Relaxed point defects in Ga2Si2O7 (C2/c)

Each is one defect in a periodic cell, named by the atoms that it adds and removes. Nearby atoms may have rearranged, and its site needn't be the most stable one. Unless it was free, the lattice is the bulk crystal's, which may come from another functional.

Si in place of one O atom (Ga16O55Si17, charge +2), loosely relaxed in r2SCAN:
88
Lattice="3.3735 0 -8.9344 6.9455 -7.9181 -0.2286 -6.9455 -7.9181 0.2286" pbc="T T T"
Ga 8.906 -7.464 -8.976
Ga 5.698 -11.156 -8.912
Ga 5.435 -3.359 -8.807
Ga 2.023 -7.394 -8.693
Si 3.57 -11.757 -8.277
O 7.822 -8.651 -8.193
O 3.781 -7.145 -8.016
O 4.376 -4.592 -8.048
O 0.334 -11.252 -7.893
O 1.041 -8.685 -7.88
O -3.229 -7.189 -7.77
O 0.418 -3.284 -7.826
O 1.3 -13.829 -7.668
O 1.341 -5.856 -7.679
O 5.135 -9.452 -7.636
O -1.985 -9.708 -7.508
Si 4.201 -13.782 -7.182
Si 4.459 -5.918 -7.166
O 2.796 -10.603 -7.116
Si 1.091 -10.045 -7.089
Si 1.066 -2.003 -7.015
O -1.129 -5.949 -6.8
O 5.956 -6.368 -6.728
O 2.61 -2.346 -6.669
Si 4.218 -9.814 -6.359
Si 7.513 -6.055 -6.414
Si 0.434 -5.877 -6.307
Si -2.81 -9.877 -6.082
O 7.198 -9.797 -5.819
O 3.584 -5.76 -5.779
O 3.574 -13.698 -5.682
O 8.273 -7.306 -5.666
O 4.779 -11.141 -5.587
O 0.483 -9.918 -5.578
O 3.776 -8.616 -5.47
O 1.011 -7.19 -5.475
O 4.846 -3.229 -5.522
O 0.765 -12.647 -5.309
O 0.696 -4.633 -5.349
O -2.671 -8.542 -5.21
Ga 2.813 -7.244 -4.775
Ga -0.337 -11.422 -4.559
Ga -0.4 -3.442 -4.567
Ga 7.397 -8.539 -4.42
Ga -3.844 -7.386 -4.415
Ga 3.834 -4.497 -4.375
Ga 3.744 -12.397 -4.295
Ga 0.27 -8.516 -4.236
O 6.282 -7.282 -3.723
O 2.669 -11.097 -3.637
O 2.697 -3.287 -3.648
O 2.025 -8.507 -3.485
O -1.344 -12.622 -3.352
O -0.906 -7.383 -3.422
O 3.156 -6.041 -3.357
O -1.421 -4.726 -3.434
O -4.713 -8.643 -3.213
O -0.206 -2.17 -3.178
O -0.226 -10.15 -3.127
O -3.829 -6.05 -3.048
Si 2.841 -9.753 -2.775
Si -0.667 -13.911 -2.573
Si -0.759 -6.003 -2.626
O 4.394 -9.409 -2.482
Si -4.114 -9.965 -2.432
O 0.775 -5.588 -2.34
O 0.808 -13.458 -2.026
Si 5.87 -9.902 -2.022
Si 2.301 -5.906 -1.965
O -2.566 -9.785 -1.933
Si 2.381 -13.855 -1.815
Si -1.001 -9.996 -1.698
O 5.36 -6.151 -1.425
O 2.14 -9.847 -1.292
O 1.957 -2.105 -1.266
O 6.557 -8.648 -1.2
O -1.507 -6.136 -1.166
O 2.932 -4.585 -1.192
O 3.102 -12.572 -1.081
O 2.528 -7.12 -0.961
O -1.012 -3.305 -0.906
O -0.347 -8.783 -0.844
O -0.895 -11.412 -0.659
O -4.406 -7.254 -0.69
Ga -2.381 -12.658 -0.157
Ga 1.464 -8.36 -0.2
Ga -2.063 -4.551 -0.123
Ga -5.578 -8.449 0.006

Si in place of one O atom (Ga16O55Si17, charge +4), loosely relaxed in r2SCAN:
88
Lattice="3.3735 0 -8.9344 6.9455 -7.9181 -0.2286 -6.9455 -7.9181 0.2286" pbc="T T T"
Ga 5.491 -11.306 -8.99
Ga 5.483 -3.321 -8.761
Ga 2.052 -7.413 -8.714
Ga -2.671 -8.026 -8.465
O 4.373 -12.551 -8.24
O 7.617 -8.596 -8.167
O 3.879 -7.144 -8.141
O 0.939 -8.63 -7.986
O 4.343 -4.483 -7.971
O 0.308 -11.242 -7.85
O 4.848 -9.788 -7.85
O 0.265 -3.319 -7.874
O 1.471 -5.843 -7.697
O 1.647 -13.685 -7.557
O -2.063 -9.573 -7.462
Si 7.858 -9.94 -7.329
Si 4.518 -5.9 -7.259
Si 0.99 -9.949 -7.084
O 6.074 -6.306 -7.038
O 2.484 -2.342 -6.901
Si 4.819 -12.835 -6.751
Si 2.887 -14.956 -6.682
O 2.509 -10.372 -6.707
Si 7.515 -5.851 -6.512
Si 4.047 -9.989 -6.426
Si 3.941 -1.922 -6.4
O -0.793 -5.777 -6.321
Si 0.817 -5.86 -6.203
O 3.692 -13.671 -5.857
O 8.404 -7.163 -5.905
O 4.754 -11.431 -5.837
O 7.263 -9.843 -5.786
O 3.751 -5.894 -5.806
O 0.134 -9.789 -5.668
O 4.222 -8.759 -5.429
O -3.164 -8.328 -5.408
O 1.274 -7.228 -5.424
O 4.534 -3.035 -5.373
O 0.595 -12.555 -5.273
O 1.339 -4.619 -5.314
Ga 3.134 -7.437 -4.784
Ga -0.558 -11.327 -4.597
Ga 7.428 -8.409 -4.542
Ga 3.587 -4.516 -4.458
Ga 0.372 -8.528 -4.298
Ga 0.417 -3.461 -4.253
Ga 3.939 -12.561 -4.16
O 6.259 -7.21 -3.87
O 5.427 -4.661 -3.692
O 2.991 -11.168 -3.621
O 2.141 -8.641 -3.569
Ga -3.003 -7.862 -3.561
O -1.06 -7.388 -3.54
O -1.121 -4.754 -3.532
O 2.404 -3.335 -3.504
O 3.185 -6.104 -3.387
O -0.297 -10.034 -3.223
O -4.778 -8.634 -3.229
O -0.188 -2.08 -3.159
O -3.692 -6.192 -2.973
Si 6.215 -5.9 -2.934
Si 2.882 -9.848 -2.757
Si -0.692 -6.048 -2.596
Si 2.64 -2.018 -2.571
O 0.787 -13.335 -2.336
O -2.671 -9.428 -2.3
O 4.386 -9.305 -2.261
O 0.865 -5.916 -2.251
Si 2.45 -5.98 -1.936
Si 2.234 -13.869 -1.833
Si -1.102 -9.915 -1.798
Si -0.998 -2.021 -1.753
O 5.356 -6.174 -1.51
O 2.013 -9.997 -1.374
O -1.556 -6.158 -1.221
O 1.898 -2.145 -1.19
O 3.041 -12.613 -1.14
O 6.404 -8.657 -1.072
O 2.736 -7.355 -1.069
O 3.027 -4.745 -1.051
O -0.399 -8.646 -1.025
O -1.065 -3.42 -1.021
O -1.131 -11.234 -0.938
Ga 4.641 -7.818 -0.839
O -4.82 -7.219 -0.638
Ga 1.396 -8.475 -0.27
Ga -2.102 -12.531 -0.121
Ga -2.152 -4.572 -0.144

Si in place of one O atom (Ga16O55Si17, charge +6), loosely relaxed in r2SCAN:
88
Lattice="3.3735 0 -8.9344 6.9455 -7.9181 -0.2286 -6.9455 -7.9181 0.2286" pbc="T T T"
Ga 9.148 -7.378 -9.099
Ga 5.513 -11.262 -8.868
Ga 5.471 -3.537 -8.784
Ga 2.092 -7.256 -8.673
O 4.469 -12.655 -8.323
O 7.315 -10.939 -8.227
O 0.956 -8.555 -8.033
O 4.495 -4.755 -7.956
O 7.974 -8.236 -7.859
O 3.804 -7.296 -7.886
O 4.705 -9.896 -7.753
Si -1.919 -6.189 -7.82
O 0.29 -11.206 -7.651
O -3.114 -7.304 -7.726
O 1.459 -5.724 -7.641
O -1.989 -9.833 -7.484
O 1.531 -13.622 -7.41
Si 4.565 -6.088 -7.104
Si 0.865 -9.731 -7.036
Si 1.036 -1.956 -6.982
Si 7.617 -6.915 -6.831
O 6.071 -6.65 -6.801
Si 1.297 -12.149 -6.713
O 2.341 -10.775 -6.701
O 2.564 -2.299 -6.689
O -0.874 -6.352 -6.63
Si 3.958 -10.149 -6.332
Si 0.65 -5.907 -6.219
Si -2.838 -9.893 -6.068
O 7.075 -9.719 -5.866
O 3.803 -5.914 -5.668
O 0.19 -9.635 -5.585
O 4.656 -11.414 -5.534
O 3.815 -8.858 -5.461
O 8.376 -7.283 -5.477
O 4.747 -3.247 -5.464
O 1.307 -7.156 -5.397
O 0.748 -4.55 -5.387
O 0.658 -12.432 -5.294
O -2.701 -8.542 -5.213
Ga 3.067 -7.41 -4.654
Ga -0.425 -3.453 -4.599
Ga -0.458 -11.215 -4.468
Ga 7.288 -8.55 -4.361
Ga 3.733 -4.546 -4.404
Ga 0.331 -8.342 -4.182
Ga -3.788 -7.59 -4.2
Ga 3.903 -12.235 -3.95
O 6.061 -7.311 -3.865
O 2.545 -11.138 -3.592
O -0.904 -7.193 -3.521
O 2.723 -3.305 -3.549
O 2.081 -8.514 -3.385
O 3.245 -6.097 -3.252
O -1.287 -4.608 -3.271
O -1.407 -12.556 -3.202
O -0.261 -9.941 -3.15
O -0.253 -2.181 -3.195
O -3.651 -6.075 -3.105
O -4.877 -8.612 -3.034
Si 6.334 -6.044 -2.971
Si 2.743 -9.825 -2.665
Si -0.671 -5.961 -2.528
O 0.918 -13.575 -2.427
Si -4.114 -9.935 -2.41
O 4.327 -9.641 -2.323
O -2.623 -9.378 -2.147
O 0.868 -5.687 -2.149
Si 2.425 -13.757 -1.908
Si -1.08 -9.695 -1.756
Si 2.398 -6.055 -1.838
Si -1.077 -2.079 -1.778
O 5.579 -6.123 -1.468
O 6.565 -8.677 -1.255
O 3.148 -12.487 -1.185
Ga -2.091 -12.33 -1.221
O 1.935 -9.975 -1.248
O 2.091 -2.187 -1.181
O -1.551 -6.044 -1.144
O 3.098 -4.711 -1.082
O -0.374 -8.454 -0.998
O -1.047 -10.984 -0.77
O 2.611 -7.281 -0.825
O -0.808 -3.302 -0.79
O -4.642 -6.938 -0.381
Ga 1.35 -8.468 -0.185
Ga -2.022 -4.447 -0.096
Ga -5.594 -8.668 0.003

Si in place of one O atom (Ga16O55Si17, charge -2), loosely relaxed in r2SCAN:
88
Lattice="3.3735 0 -8.9344 6.9455 -7.9181 -0.2286 -6.9455 -7.9181 0.2286" pbc="T T T"
Ga 5.504 -11.305 -8.934
Ga 8.961 -7.396 -8.935
Ga 5.634 -3.461 -8.825
Ga 1.973 -7.413 -8.68
O 7.906 -8.673 -8.202
O 0.641 -8.504 -8.059
O 4.425 -4.604 -8.051
O 3.746 -7.157 -8.013
Si 3.646 -11.986 -7.911
O 0.33 -3.3 -7.891
O 0.402 -11.128 -7.802
O 1.24 -13.888 -7.676
O 5.124 -9.493 -7.68
O -3.171 -7.314 -7.67
O 1.384 -5.815 -7.653
O -2.049 -9.823 -7.536
Si 4.445 -5.931 -7.17
Si 0.922 -9.755 -7.084
Si 1.02 -2.059 -7.072
Si -2.543 -5.997 -6.869
O 2.463 -9.641 -6.661
O 5.928 -6.371 -6.709
O 2.544 -2.514 -6.732
O -0.962 -6.331 -6.574
Si 7.482 -5.999 -6.451
Si 4.089 -9.963 -6.443
Si 4.052 -2.059 -6.359
Si 0.576 -5.956 -6.227
O 7.205 -9.84 -5.849
O 3.599 -5.79 -5.761
O 0.102 -9.724 -5.653
O 3.702 -13.877 -5.593
O 8.166 -7.235 -5.613
O 1.292 -7.22 -5.456
O 4.762 -3.3 -5.545
O 0.724 -12.549 -5.399
O 4.774 -11.122 -5.373
O 4.319 -8.651 -5.402
O 0.711 -4.659 -5.307
O -2.856 -8.668 -5.225
Ga 3.133 -7.435 -4.766
Ga -0.404 -11.348 -4.616
Ga -0.411 -3.447 -4.553
Ga 7.2 -8.526 -4.5
Ga -3.941 -7.453 -4.397
Ga 3.828 -12.477 -4.312
Ga 0.399 -8.481 -4.264
Ga 3.835 -4.546 -4.316
O 6.147 -7.339 -3.651
O 2.672 -11.256 -3.591
O 2.168 -8.662 -3.581
O 2.817 -3.247 -3.555
O -1.308 -12.698 -3.509
O -0.656 -7.283 -3.41
O -1.343 -4.731 -3.355
O -4.947 -8.647 -3.26
O 3.2 -6.1 -3.317
O -0.282 -10.012 -3.232
O -0.215 -2.187 -3.157
O -3.751 -6.135 -3.029
Si 2.841 -9.905 -2.748
Si -0.669 -13.903 -2.598
Si -4.092 -9.814 -2.478
Si -0.607 -5.947 -2.546
O 4.376 -9.548 -2.379
O -2.658 -9.025 -2.359
O 0.848 -13.425 -2.281
O 0.901 -5.472 -2.205
Si 2.36 -13.844 -1.873
Si -1.253 -9.748 -1.924
Si 2.433 -5.923 -1.856
Si -1.051 -2.02 -1.755
O -1.745 -11.133 -1.385
O 5.475 -6.13 -1.411
O 2.034 -9.962 -1.333
O 3.136 -12.595 -1.151
O 6.578 -8.685 -1.176
O 2.133 -2.1 -1.242
O -1.44 -6.121 -1.139
O 2.464 -7.291 -1.042
O 3.136 -4.749 -0.986
O -0.458 -8.749 -0.876
O -0.956 -3.338 -0.863
O -4.558 -7.201 -0.703
Ga 1.37 -8.464 -0.215
Ga -2.088 -4.545 -0.121
Ga -1.798 -12.369 -0.019
Ga -5.553 -8.513 0.045

Si in place of one O atom (Ga16O55Si17, charge -4), loosely relaxed in r2SCAN:
88
Lattice="3.3735 0 -8.9344 6.9455 -7.9181 -0.2286 -6.9455 -7.9181 0.2286" pbc="T T T"
Ga 5.53 -11.257 -8.866
Ga 1.659 -7.385 -8.855
Ga 5.479 -3.535 -8.887
Ga 9.153 -7.516 -8.778
O 4.403 -12.547 -8.344
O 7.786 -8.698 -8.281
O 4.24 -4.803 -8.306
O 3.563 -7.263 -7.962
O 0.415 -11.248 -7.893
O 0.766 -8.639 -7.892
O 4.877 -9.706 -7.761
O 0.302 -3.287 -7.811
O 1.22 -13.815 -7.675
O 1.253 -5.798 -7.673
O -1.921 -10.169 -7.469
Si 4.312 -5.982 -7.235
Si 1.058 -2.01 -7.065
Si 4.436 -13.494 -7.028
Si 0.98 -9.98 -7.049
Si -2.867 -7.73 -6.978
O 5.834 -6.349 -6.838
O 2.556 -2.542 -6.785
O 2.544 -10.205 -6.695
Si 7.401 -6.012 -6.468
Si 4.07 -9.811 -6.323
Si 4.098 -2.056 -6.32
O -0.962 -5.485 -6.191
Si 0.626 -5.72 -6.147
O 3.341 -12.893 -6.014
O 7.225 -9.773 -5.855
O 3.482 -5.804 -5.807
O 8.036 -7.259 -5.683
O 4.777 -3.57 -5.669
O 0.19 -9.827 -5.604
O 4.1 -8.466 -5.469
O 0.59 -12.603 -5.353
O 4.827 -10.936 -5.436
O 1.096 -7.14 -5.427
O 1.053 -4.494 -5.203
Ga 2.907 -7.33 -4.748
Ga -0.499 -11.407 -4.576
Ga -3.644 -7.524 -4.598
Ga -0.339 -3.403 -4.612
O -2.928 -9.422 -4.526
Ga 3.747 -12.324 -4.364
Ga 7.319 -8.447 -4.43
Ga 3.814 -4.548 -4.364
Ga 0.224 -8.508 -4.25
O 6.116 -7.268 -3.71
O 2.567 -11.134 -3.629
O 2.007 -8.59 -3.538
O -1.334 -4.66 -3.478
O -0.826 -7.279 -3.428
O 2.722 -3.436 -3.443
O -1.324 -12.65 -3.284
O 3.215 -6.143 -3.309
O -0.317 -10.08 -3.183
O -4.882 -8.593 -3.153
O -0.299 -2.12 -3.221
O -3.671 -5.926 -3.129
Si 2.719 -9.839 -2.724
Si -4.084 -9.899 -2.571
Si -0.681 -5.897 -2.634
Si -0.616 -13.943 -2.508
O 4.258 -9.485 -2.435
O 0.868 -5.511 -2.358
O 0.962 -13.702 -2.145
Si 5.814 -9.825 -2.043
O -2.625 -9.519 -1.972
Si 2.359 -5.959 -1.912
Si -1.114 -9.96 -1.744
Si -4.372 -5.914 -1.681
O 1.913 -9.968 -1.292
O 6.496 -8.591 -1.313
O 5.531 -6.135 -1.313
O 2.063 -2.172 -1.307
O 3.126 -12.461 -1.156
O -1.402 -5.983 -1.166
O 3.094 -4.768 -1.072
O 2.329 -7.278 -1.024
O -0.953 -11.273 -0.864
O -0.519 -8.652 -0.949
O -1.052 -3.248 -0.941
O -3.835 -7.167 -0.81
Ga 1.204 -8.424 -0.19
Ga -2.053 -12.535 -0.093
Ga -2.084 -4.461 -0.109
Ga -5.176 -8.463 0.002

Si in place of one O atom (Ga16O55Si17, charge +3, atomic moments summing to 0.8 μB), loosely relaxed in r2SCAN:
88
Lattice="3.3735 0 -8.9344 6.9455 -7.9181 -0.2286 -6.9455 -7.9181 0.2286" pbc="T T T"
Ga 5.448 -11.299 -8.991
Ga 2.031 -7.413 -8.763
Ga 5.502 -3.292 -8.758
Ga -2.71 -7.948 -8.444
O 4.38 -12.573 -8.22
O 7.66 -8.604 -8.166
O 3.86 -7.137 -8.155
O 0.925 -8.609 -7.982
O 4.384 -4.489 -7.986
O 0.327 -11.205 -7.857
O 4.845 -9.777 -7.857
O 0.221 -3.325 -7.874
O 1.461 -5.842 -7.732
O 1.634 -13.668 -7.549
O -2.087 -9.562 -7.493
Si 4.522 -5.905 -7.274
Si 0.999 -9.92 -7.074
Si 0.915 -2.046 -7.116
O 6.069 -6.334 -7.044
O 2.47 -2.459 -6.95
Si 2.871 -14.969 -6.661
Si 4.831 -12.858 -6.737
O 2.519 -10.348 -6.697
Si 7.498 -5.851 -6.507
Si 4.066 -9.995 -6.421
Si 3.899 -1.937 -6.449
O -0.792 -5.83 -6.336
Si 0.82 -5.902 -6.227
O 8.379 -7.147 -5.89
O 3.694 -13.679 -5.848
O 4.779 -11.434 -5.85
O 7.296 -9.84 -5.793
O 3.764 -5.879 -5.816
O 0.141 -9.781 -5.659
O -3.302 -8.355 -5.507
O 1.348 -7.274 -5.506
O 4.256 -8.757 -5.437
O 4.511 -3.023 -5.397
O 0.542 -12.544 -5.281
O 1.307 -4.658 -5.329
Ga 3.154 -7.434 -4.807
Ga -0.597 -11.302 -4.596
Ga 7.444 -8.418 -4.517
Ga 3.564 -4.509 -4.474
Ga 0.428 -8.535 -4.28
Ga 0.427 -3.46 -4.266
Ga 3.942 -12.577 -4.117
O 6.273 -7.189 -3.88
O 5.386 -4.651 -3.69
O 3.019 -11.137 -3.642
O 2.184 -8.632 -3.569
Ga -3.031 -7.839 -3.549
O -0.725 -7.298 -3.546
O -1.119 -4.724 -3.515
O 2.345 -3.361 -3.547
O 3.156 -6.101 -3.397
O -0.309 -10.055 -3.205
O -4.782 -8.686 -3.182
O -0.236 -2.079 -3.186
O -3.828 -6.118 -3.002
Si 6.19 -5.886 -2.936
Si 2.908 -9.839 -2.753
Si -0.6 -5.999 -2.588
Si 2.628 -2.091 -2.546
O 0.732 -13.282 -2.304
O 4.401 -9.291 -2.245
O -2.706 -9.754 -2.098
O 0.903 -5.699 -2.111
Si 2.483 -5.932 -1.914
Si 2.185 -13.835 -1.841
Si -1.099 -10.001 -1.759
Si -0.974 -2.013 -1.746
O 5.343 -6.189 -1.519
O 2.028 -9.977 -1.374
O -1.549 -6.143 -1.258
O 1.753 -2.24 -1.24
O 3.011 -12.591 -1.139
O 6.411 -8.635 -1.082
O 2.728 -7.331 -1.062
O 3.12 -4.711 -1.056
O -0.426 -8.684 -1.014
O -1.088 -3.394 -0.994
O -0.92 -11.299 -0.857
Ga 4.636 -7.823 -0.847
O -4.856 -7.195 -0.653
Ga 1.368 -8.469 -0.288
Ga -2.177 -4.57 -0.16
Ga -2.042 -12.512 -0.108

Si in place of one O atom (Ga16O55Si17, charge +1, atomic moments summing to 0.6 μB), loosely relaxed in r2SCAN:
88
Lattice="3.3735 0 -8.9344 6.9455 -7.9181 -0.2286 -6.9455 -7.9181 0.2286" pbc="T T T"
Ga 8.893 -7.463 -8.956
Ga 5.569 -11.203 -8.903
Ga 5.494 -3.38 -8.808
Ga 2.044 -7.365 -8.709
Si 3.442 -11.874 -8.348
O 7.845 -8.725 -8.225
O 3.789 -7.152 -7.994
O 4.424 -4.612 -8.046
O 0.34 -11.235 -7.861
O 1.078 -8.68 -7.916
O 8.105 -6.023 -7.906
O 0.332 -3.323 -7.814
O 5.115 -9.488 -7.665
O -3.231 -7.203 -7.745
O 1.356 -5.841 -7.678
O -2.016 -9.733 -7.508
Si 4.26 -13.807 -7.139
O 2.795 -10.602 -7.113
Si 1.126 -10.029 -7.106
Si 4.451 -5.921 -7.141
Si 1.041 -2.058 -7.026
O -1.078 -6.106 -6.717
O 2.583 -2.421 -6.663
O 5.903 -6.402 -6.619
Si 4.201 -9.849 -6.381
Si 7.472 -6.076 -6.401
Si 0.479 -5.902 -6.285
Si 4.104 -1.991 -6.314
O 7.182 -9.812 -5.825
O 3.554 -5.743 -5.769
O 3.592 -13.734 -5.645
O 4.775 -11.148 -5.566
O 0.51 -9.895 -5.6
O 8.241 -7.314 -5.647
O 3.82 -8.633 -5.485
O 1.103 -7.202 -5.479
O 4.849 -3.245 -5.536
O 0.765 -12.646 -5.336
O 0.696 -4.648 -5.325
O -2.732 -8.588 -5.193
Ga 2.883 -7.264 -4.746
Ga -0.322 -11.401 -4.582
Ga -0.407 -3.445 -4.563
Ga 7.346 -8.542 -4.424
Ga -3.879 -7.399 -4.41
Ga 3.851 -4.491 -4.357
Ga 3.751 -12.413 -4.286
Ga 0.306 -8.488 -4.262
O 6.228 -7.293 -3.729
O 2.664 -11.116 -3.629
O 2.751 -3.26 -3.608
O 2.057 -8.517 -3.48
O -0.844 -7.303 -3.475
O -1.321 -12.627 -3.386
O -1.408 -4.694 -3.402
O 3.175 -6.035 -3.337
O -0.269 -10.054 -3.218
O -4.79 -8.629 -3.21
O -0.214 -2.179 -3.166
O -3.824 -6.069 -3.034
Si 2.836 -9.776 -2.758
Si 6.258 -6.001 -2.805
Si -0.711 -5.965 -2.611
O 4.39 -9.433 -2.469
Si -4.106 -9.903 -2.43
O 0.818 -5.546 -2.284
O 0.8 -13.496 -2.051
Si 5.869 -9.905 -2.004
O -2.581 -9.509 -2.039
Si 2.355 -5.884 -1.92
Si 2.368 -13.873 -1.813
Si -1.032 -9.846 -1.781
O 5.351 -6.178 -1.437
O 2.117 -9.871 -1.29
O 1.995 -2.106 -1.252
O 6.561 -8.648 -1.196
O -1.504 -6.1 -1.174
O 3.074 -12.582 -1.083
O 3.036 -4.597 -1.146
O -0.325 -8.631 -0.952
O 2.544 -7.135 -0.954
O -1.026 -3.294 -0.866
O -0.935 -11.205 -0.848
O -4.413 -7.259 -0.674
Ga 1.458 -8.365 -0.219
Ga -2.216 -12.609 -0.1
Ga -2.11 -4.539 -0.123
Ga -5.585 -8.455 0.028

Si in place of one O atom (Ga16O55Si17, charge +5, atomic moments summing to 0.5 μB), loosely relaxed in r2SCAN:
88
Lattice="3.3735 0 -8.9344 6.9455 -7.9181 -0.2286 -6.9455 -7.9181 0.2286" pbc="T T T"
Ga 5.465 -11.296 -8.99
Ga 5.532 -3.453 -8.761
Ga 2.003 -7.422 -8.721
O 4.365 -12.571 -8.252
O 7.718 -8.542 -8.101
O 3.829 -7.155 -8.122
O 0.869 -8.661 -8.037
O 4.29 -4.491 -7.98
O 0.245 -3.285 -7.896
O 0.326 -11.275 -7.827
O 4.849 -9.786 -7.839
O 1.443 -5.842 -7.711
O 1.622 -13.704 -7.475
O -2.05 -9.612 -7.486
Si 7.868 -9.944 -7.325
Si 4.461 -5.906 -7.256
Si 0.976 -9.942 -7.079
O 6.027 -6.285 -7.055
O 2.485 -2.404 -6.934
Si 4.8 -12.864 -6.76
O 2.5 -10.33 -6.7
Si 2.722 -14.914 -6.55
Si 7.426 -5.817 -6.46
Si 4.046 -9.984 -6.415
Si 3.911 -1.907 -6.439
O -0.807 -5.784 -6.299
Si 0.81 -5.862 -6.205
O 3.659 -13.667 -5.853
O 4.739 -11.449 -5.845
O 7.277 -9.845 -5.778
O 8.294 -7.103 -5.776
O 3.732 -5.886 -5.791
O 0.107 -9.764 -5.677
O -3.244 -8.293 -5.469
O 4.248 -8.763 -5.408
O 1.288 -7.23 -5.436
O 4.503 -2.978 -5.361
O 0.537 -12.504 -5.259
O 1.337 -4.615 -5.318
Ga 3.143 -7.445 -4.773
Ga -0.602 -11.279 -4.579
Ga 7.373 -8.415 -4.512
Ga 3.574 -4.52 -4.455
Ga 0.383 -8.515 -4.303
Ga 0.379 -3.474 -4.27
Ga 3.979 -12.5 -4.176
O 6.204 -7.222 -3.815
O 5.408 -4.643 -3.672
O 3.033 -11.123 -3.599
Ga -2.991 -7.821 -3.583
O -1.06 -7.375 -3.555
O 2.144 -8.618 -3.547
O -1.088 -4.739 -3.532
O 2.389 -3.37 -3.48
O 3.194 -6.114 -3.37
O -0.266 -10.022 -3.212
O -4.766 -8.638 -3.241
O -0.176 -2.08 -3.141
O -3.678 -6.141 -3.025
Si 6.2 -5.886 -2.918
Si 2.881 -9.819 -2.727
Si -0.693 -6.045 -2.588
Si 2.699 -2.033 -2.641
O 0.786 -13.356 -2.336
O -2.644 -9.432 -2.345
O 4.389 -9.266 -2.199
O 0.865 -5.922 -2.229
Si 2.267 -13.819 -1.889
Si 2.453 -6.008 -1.923
Si -1.082 -9.913 -1.797
Si -1.022 -2.025 -1.755
O 5.373 -6.164 -1.465
O 1.996 -9.977 -1.361
O 3.037 -12.572 -1.161
O -1.575 -6.152 -1.227
O 2.015 -2.14 -1.184
O 6.478 -8.685 -1.066
O -0.413 -8.635 -1.022
O 2.747 -7.359 -1.022
O 3.037 -4.758 -1.038
O -1.061 -3.421 -1.03
O -1.128 -11.227 -0.931
Ga 4.676 -7.799 -0.793
O -4.643 -7.197 -0.718
Ga 1.368 -8.466 -0.253
Ga -2.064 -12.537 -0.098
Ga -2.161 -4.558 -0.145
Ga -5.627 -8.515 -0.044

Si in place of one O atom (Ga16O55Si17, charge -1, atomic moments summing to 0.4 μB), loosely relaxed in r2SCAN:
88
Lattice="3.3735 0 -8.9344 6.9455 -7.9181 -0.2286 -6.9455 -7.9181 0.2286" pbc="T T T"
Ga 8.935 -7.421 -8.952
Ga 5.557 -11.246 -8.894
Ga 5.6 -3.44 -8.784
Ga 1.989 -7.396 -8.703
Si 3.713 -12.316 -8.298
O 7.862 -8.69 -8.231
O 4.399 -4.614 -8.05
O 0.799 -8.569 -7.987
O 3.745 -7.176 -7.96
O 0.354 -3.301 -7.869
O 0.398 -11.177 -7.789
O 1.227 -13.897 -7.691
O 5.044 -9.544 -7.673
O 1.355 -5.828 -7.676
O -3.224 -7.43 -7.621
O -2.023 -9.811 -7.513
Si 1.026 -9.857 -7.063
Si 4.442 -5.921 -7.142
Si 1.037 -2.044 -7.062
Si -2.548 -6.112 -6.867
O 2.597 -10.04 -6.722
O 5.928 -6.358 -6.682
O 2.561 -2.446 -6.681
O -0.974 -6.428 -6.567
Si 7.495 -6.013 -6.448
Si 4.147 -9.778 -6.321
Si 4.086 -2.026 -6.327
Si 0.553 -5.981 -6.247
O 7.159 -9.822 -5.868
O 3.59 -5.74 -5.74
O 3.675 -13.846 -5.618
O 0.236 -9.766 -5.624
O 8.195 -7.266 -5.642
O 4.714 -11.134 -5.539
O 1.296 -7.223 -5.462
O 4.811 -3.275 -5.538
O 0.771 -12.58 -5.374
O 4.259 -8.518 -5.344
O 0.648 -4.672 -5.342
O -2.79 -8.648 -5.174
Ga 3.067 -7.313 -4.685
Ga -0.35 -11.36 -4.597
Ga -0.462 -3.446 -4.605
Ga 7.246 -8.529 -4.485
Ga -3.922 -7.446 -4.39
Ga 3.759 -12.464 -4.326
Ga 0.38 -8.47 -4.256
Ga 3.869 -4.49 -4.306
O 6.162 -7.341 -3.684
O 2.67 -11.193 -3.611
O -1.288 -12.692 -3.5
O 2.148 -8.607 -3.539
O -0.675 -7.239 -3.453
O 2.834 -3.215 -3.549
O -1.398 -4.692 -3.395
O 3.193 -6.03 -3.285
O -0.288 -9.995 -3.229
O -4.928 -8.638 -3.24
O -0.258 -2.192 -3.2
O -3.775 -6.12 -3.032
Si 6.272 -6.004 -2.835
Si 2.835 -9.862 -2.732
Si -0.636 -5.908 -2.584
Si -4.076 -9.802 -2.451
O 4.373 -9.515 -2.382
O -2.648 -9.012 -2.309
O 0.842 -13.464 -2.249
O 0.869 -5.421 -2.241
Si -1.242 -9.742 -1.908
Si 2.366 -13.85 -1.845
Si 2.384 -5.878 -1.849
Si -1.059 -2.015 -1.775
O -1.716 -11.121 -1.359
O 5.422 -6.166 -1.443
O 2.052 -9.93 -1.302
O 3.14 -12.576 -1.154
O 6.583 -8.679 -1.209
O -1.442 -6.104 -1.161
O 2.13 -2.096 -1.226
O 2.419 -7.237 -1.025
O 3.099 -4.713 -0.978
O -0.436 -8.725 -0.891
O -0.957 -3.325 -0.872
O -4.523 -7.198 -0.652
Ga 1.359 -8.442 -0.215
Ga -1.937 -12.412 -0.067
Ga -2.081 -4.54 -0.135
Ga -5.565 -8.521 0.036
